Relaxed point defects in SnTi4N3 (P63/mmc)

Each is one defect in a periodic cell, named by the atoms that it adds and removes. Nearby atoms may have rearranged, and its site needn't be the most stable one. Unless it was free, the lattice is the bulk crystal's, which may come from another functional.

One N vacancy (N41Sn14Ti56), relaxed in r2SCAN:
111
Lattice="-7.6071 -2.6352 0 6.0856 -5.2703 0 0 0 23.5725" pbc="T T T"
N -0.005 -5.275 0.002
N 3.049 -5.272 0.002
N 1.52 -2.629 0.002
Ti 1.511 -6.145 1.235
Ti -3.043 -3.514 1.207
Ti 0.008 -3.506 1.235
Ti 3.045 -3.524 1.235
Ti -1.518 -6.075 1.262
Ti -6.024 -3.553 1.262
Ti -1.587 -0.912 1.262
N -0.003 -7.032 2.413
N -4.564 -4.388 2.433
N -1.525 -4.394 2.433
N 1.521 -4.392 2.435
N 4.57 -4.392 2.413
N -3.04 -1.759 2.433
N -0.003 -1.752 2.413
Ti 0 0 3.525
Ti -3.048 -5.274 3.555
Ti 0.004 -5.276 3.562
Ti 3.045 -5.264 3.562
Ti -4.565 -2.628 3.555
Ti -1.515 -2.638 3.555
Ti 1.515 -2.636 3.562
Sn -1.521 -6.151 5.888
Sn 1.523 -6.15 5.894
Sn -6.088 -3.513 5.888
Sn -3.043 -3.514 5.894
Sn -0.001 -3.514 5.894
Sn 3.043 -3.512 5.894
Sn -1.52 -0.877 5.888
Ti -3.043 -5.271 8.234
Ti 0 -5.27 8.235
Ti 3.042 -5.271 8.235
Ti -4.565 -2.635 8.234
Ti -1.521 -2.635 8.234
Ti 1.522 -2.635 8.235
Ti 0 0 8.232
N 0 -7.027 9.355
N -4.563 -4.392 9.356
N -1.522 -4.391 9.356
N 1.521 -4.392 9.356
N 4.564 -4.392 9.355
N -3.043 -1.757 9.356
N 0 -1.757 9.355
Ti -1.521 -6.149 10.543
Ti 1.521 -6.149 10.545
Ti -6.086 -3.514 10.543
Ti -3.043 -3.514 10.544
Ti 0 -3.513 10.545
Ti 3.043 -3.514 10.545
Ti -1.521 -0.878 10.543
N -3.043 -5.271 11.786
N 0 -5.27 11.786
N 3.043 -5.271 11.786
N -4.564 -2.635 11.786
N -1.521 -2.635 11.786
N 1.522 -2.635 11.786
N 0 0 11.786
Ti 0 -7.027 13.029
Ti -4.564 -4.392 13.028
Ti -1.522 -4.392 13.028
Ti 1.521 -4.392 13.029
Ti 4.564 -4.392 13.029
Ti -3.043 -1.757 13.028
Ti 0 -1.757 13.029
N -1.522 -6.149 14.217
N 1.522 -6.148 14.216
N -6.085 -3.513 14.217
N -3.043 -3.514 14.216
N 0 -3.514 14.216
N 3.042 -3.513 14.216
N -1.521 -0.879 14.217
Ti -3.044 -5.27 15.338
Ti 0 -5.271 15.338
Ti 3.043 -5.27 15.338
Ti -4.564 -2.635 15.338
Ti -1.521 -2.636 15.338
Ti 1.521 -2.635 15.338
Ti 0 0 15.341
Sn -0.002 -7.029 17.684
Sn -4.564 -4.393 17.679
Sn -1.52 -4.391 17.679
Sn 1.521 -4.392 17.679
Sn 4.566 -4.393 17.684
Sn -3.044 -1.756 17.679
Sn 0 -1.755 17.684
Ti -3.036 -5.269 20.01
Ti -0.006 -5.267 20.018
Ti 3.043 -5.277 20.018
Ti -4.567 -2.642 20.01
Ti -1.526 -2.63 20.01
Ti 1.527 -2.631 20.018
Ti 0 0 20.047
N 1.518 -6.147 21.14
N -3.043 -3.514 21.138
N 0.003 -3.512 21.14
N 3.043 -3.517 21.14
N -1.518 -6.154 21.159
N -6.092 -3.514 21.159
N -1.519 -0.873 21.159
Ti 0.065 -6.993 22.31
Ti -4.566 -4.381 22.337
Ti -1.53 -4.399 22.337
Ti 4.502 -4.352 22.31
Ti -3.032 -1.76 22.337
Ti -0.003 -1.83 22.31
Ti 1.521 -4.392 22.366
N -3.041 -5.277 23.57
N -4.571 -2.633 23.57
N -1.516 -2.63 23.57
